Relaxed structures from a DFT study of a free-standing (100) film of 6 cation layers cut from polar orthorhombic (Pca21) Hf0.5Zr0.5O2; polar axis c, Hf and Zr in alternate planes, with 1 × (O added as a peroxide) on each face per 26 Å² cell

They can include metastable forms, forms that only their symmetry keeps from distorting, and reference structures, such as a clean host or a free molecule. Many lattices were held, and may come from another functional. Learned potentials proposed many of the starting structures, and made any amorphous part.

A film (6 Hf, 26 O and 6 Zr atoms), relaxed in r2SCAN+rVV10:
38
Lattice="5.0387 0 0 0 5.0614 0 0 0 29.4" pbc="T T F"
O 3.031 2.895 6.986
O 1.967 1.838 7.052
O 4.984 0.006 7.273
Zr 1.269 3.732 7.963
Hf 3.728 1.241 8.24
O 4.909 2.75 8.942
O 2.372 4.96 9.172
O 2.473 2.422 9.643
O 4.77 0.351 9.954
Zr 3.728 3.724 10.612
Hf 1.324 1.212 10.869
O 0.33 2.93 11.494
O 2.672 5.012 11.89
O 2.693 2.465 12.237
O 0.292 0.423 12.608
Zr 1.334 3.726 13.231
Hf 3.701 1.19 13.535
O 4.719 2.944 14.106
O 2.355 5.002 14.56
O 2.356 2.453 14.863
O 4.746 0.419 15.253
Zr 3.721 3.713 15.868
Hf 1.353 1.17 16.171
O 0.313 2.908 16.756
O 2.694 4.98 17.183
O 2.668 2.425 17.54
O 0.301 0.359 17.858
Zr 1.296 3.705 18.542
Hf 3.709 1.123 18.783
O 4.775 2.769 19.427
O 2.473 4.897 19.779
O 2.403 2.338 20.249
O 4.933 0.115 20.405
Zr 3.777 3.662 21.193
Hf 1.321 1.069 21.384
O 0.018 2.415 22.103
O 3.047 0.308 22.414
O 1.981 4.31 22.365

A film (6 Hf, 26 O and 6 Zr atoms), relaxed in r2SCAN+rVV10:
38
Lattice="5.0387 0 0 0 5.0614 0 0 0 29.3" pbc="T T F"
O 0.454 0.683 7.04
O 2.478 2.56 7.035
O 4.422 4.696 6.98
Zr 1.23 3.827 7.889
Hf 3.69 1.328 8.119
O 4.886 2.789 8.847
O 2.387 5.025 9.081
O 2.479 2.453 9.588
O 4.836 0.313 9.765
Zr 3.748 3.759 10.52
Hf 1.328 1.214 10.763
O 0.313 2.909 11.405
O 2.666 5.03 11.788
O 2.681 2.478 12.164
O 0.258 0.396 12.474
Zr 1.324 3.729 13.138
Hf 3.696 1.195 13.435
O 4.726 2.929 14.021
O 2.35 5.008 14.456
O 2.356 2.457 14.781
O 4.749 0.406 15.144
Zr 3.716 3.716 15.776
Hf 1.344 1.172 16.075
O 0.296 2.897 16.67
O 2.682 4.981 17.085
O 2.653 2.426 17.455
O 0.283 0.35 17.756
Zr 1.281 3.705 18.452
Hf 3.697 1.121 18.689
O 4.766 2.76 19.338
O 2.464 4.894 19.684
O 2.394 2.333 20.16
O 4.927 0.106 20.307
Zr 3.767 3.657 21.101
Hf 1.311 1.063 21.291
O 0.007 2.409 22.011
O 3.038 0.304 22.32
O 1.972 4.306 22.272

A film (6 Hf, 26 O and 6 Zr atoms), relaxed in r2SCAN+rVV10:
38
Lattice="5.0387 0 0 0 5.0614 0 0 0 29.3" pbc="T T F"
O 3.035 2.893 7.001
O 1.97 1.837 7.065
O 4.984 0.001 7.281
Zr 1.269 3.73 7.973
Hf 3.731 1.237 8.252
O 4.919 2.74 8.96
O 2.375 4.956 9.179
O 2.482 2.417 9.664
O 4.777 0.337 9.958
Zr 3.732 3.723 10.631
Hf 1.322 1.207 10.877
O 0.321 2.91 11.52
O 2.668 5.012 11.894
O 2.689 2.466 12.266
O 0.281 0.396 12.604
Zr 1.332 3.724 13.254
Hf 3.707 1.182 13.543
O 4.747 2.902 14.15
O 2.373 4.995 14.558
O 2.369 2.447 14.906
O 4.778 0.363 15.229
Zr 3.741 3.707 15.899
Hf 1.348 1.147 16.179
O 0.261 2.802 16.845
O 2.674 4.97 17.17
O 2.675 2.432 17.574
O 0.236 0.232 17.807
Zr 1.304 3.685 18.577
Hf 3.74 1.133 18.777
O 0.011 2.49 19.596
O 2.388 5.022 19.739
O 2.522 2.473 20.246
O 4.869 0.01 20.368
Hf 1.187 1.247 21.217
Zr 3.644 3.813 21.338
O 2.41 0.026 22.259
O 4.485 1.998 22.299
O 0.507 3.057 22.258
